Relaxed surfaces of AgCd3O4 (Pm-3m)

Miller indices refer to the conventional cell with roughly a = 4.7 Å. A slab's termination, or an adsorbate's site, needn't be the most stable one. Unless it was free, the lattice is the bulk crystal's, which may come from another functional.

A (100) slab (3 Ag, 9 Cd and 12 O atoms), relaxed in r2SCAN with the first 8 atoms held:
24
Lattice="4.6843 0 0 0 4.6843 0 0 0 26.1107" pbc="T T F"
Ag 0 0 11.884
O 2.342 0 11.884
O 0 2.342 11.884
Cd 2.342 2.342 11.884
O 0 0 14.226
Cd 2.342 0 14.226
Cd 0 2.342 14.226
O 2.342 2.342 14.226
Ag 0 0 7.108
O 2.342 0 7.186
O 0 2.342 7.186
Cd 2.342 2.342 7.171
Cd 2.342 0 9.503
Cd 0 2.342 9.503
O 2.342 2.342 9.529
O 0 0 9.719
Ag 0 0 16.579
O 2.342 0 16.564
O 0 2.342 16.564
Cd 2.342 2.342 16.577
Cd 2.342 0 18.909
Cd 0 2.342 18.909
O 2.342 2.342 18.919
O 0 0 18.962

A (110) slab (4 Ag, 12 Cd and 16 O atoms), relaxed in r2SCAN with the first 12 atoms held:
32
Lattice="4.6843 0 0 0 6.6246 0 0 0 27.6492" pbc="T T F"
Ag 0 0 12.168
O 2.342 0 12.168
Cd 0 3.312 12.168
O 2.342 3.312 12.168
O 0 1.656 13.825
Cd 2.342 1.656 13.825
O 0 4.968 13.825
Cd 2.342 4.968 13.825
Cd 0 0 15.481
O 2.342 0 15.481
Ag 0 3.312 15.481
O 2.342 3.312 15.481
O 0 4.917 7.362
Cd 2.342 4.954 7.363
Ag 0 3.307 8.776
O 2.342 3.333 8.863
Cd 0 6.592 8.881
O 2.342 6.571 8.877
O 0 1.788 10.259
Cd 2.342 1.644 10.42
Cd 2.342 4.946 10.536
O 0 5.088 10.682
O 0 1.776 16.967
Cd 2.342 1.634 17.113
Cd 2.342 4.956 17.229
O 0 5.1 17.39
O 2.342 0.021 18.786
Cd 0 3.28 18.768
O 2.342 3.258 18.772
Ag 0 6.62 18.873
O 0 1.605 20.288
Cd 2.342 1.642 20.286

A (310) slab (7 Ag, 21 Cd and 28 O atoms), relaxed in r2SCAN with the first 20 atoms held:
56
Lattice="4.6843 0 0 0 14.813 0 0 0 24.7691" pbc="T T F"
Ag 0 1.481 10.903
O 2.342 1.481 10.903
Cd 0 8.888 10.903
O 2.342 8.888 10.903
O 0 6.666 11.644
Cd 2.342 6.666 11.644
O 0 14.072 11.644
Cd 2.342 14.072 11.644
Cd 0 4.444 12.385
O 2.342 4.444 12.385
Ag 0 11.85 12.385
O 2.342 11.85 12.385
O 0 2.222 13.125
Cd 2.342 2.222 13.125
O 0 9.628 13.125
Cd 2.342 9.628 13.125
Cd 0 0 13.866
O 2.342 0 13.866
Ag 0 7.407 13.866
O 2.342 7.407 13.866
O 0 12.189 7.27
Cd 2.342 12.237 7.256
Ag 0 10.144 7.913
Cd 0 2.814 8.031
O 2.342 2.778 7.968
O 2.342 10.17 8.016
Cd 2.342 0.713 8.704
O 0 8.143 8.686
Cd 2.342 8.053 8.687
O 0 0.704 8.76
Ag 0 5.96 9.308
Cd 0 13.304 9.306
O 2.342 13.322 9.253
O 2.342 5.987 9.424
Cd 2.342 3.766 10.045
O 0 3.829 10.062
Cd 2.342 11.073 10.184
O 0 11.219 10.402
O 0 12.455 14.407
O 0 5.008 14.646
Cd 2.342 5.214 14.577
Cd 2.342 12.565 14.748
Cd 0 10.344 15.338
O 2.342 10.306 15.346
Ag 0 2.988 15.388
O 2.342 2.951 15.444
O 0 0.972 15.966
O 0 8.163 16.027
Cd 2.342 0.77 16.085
Cd 2.342 8.2 16.071
Cd 0 6.053 16.797
O 2.342 6.075 16.77
Ag 0 13.522 16.823
O 2.342 13.532 16.76
O 0 3.972 17.529
Cd 2.342 3.957 17.483
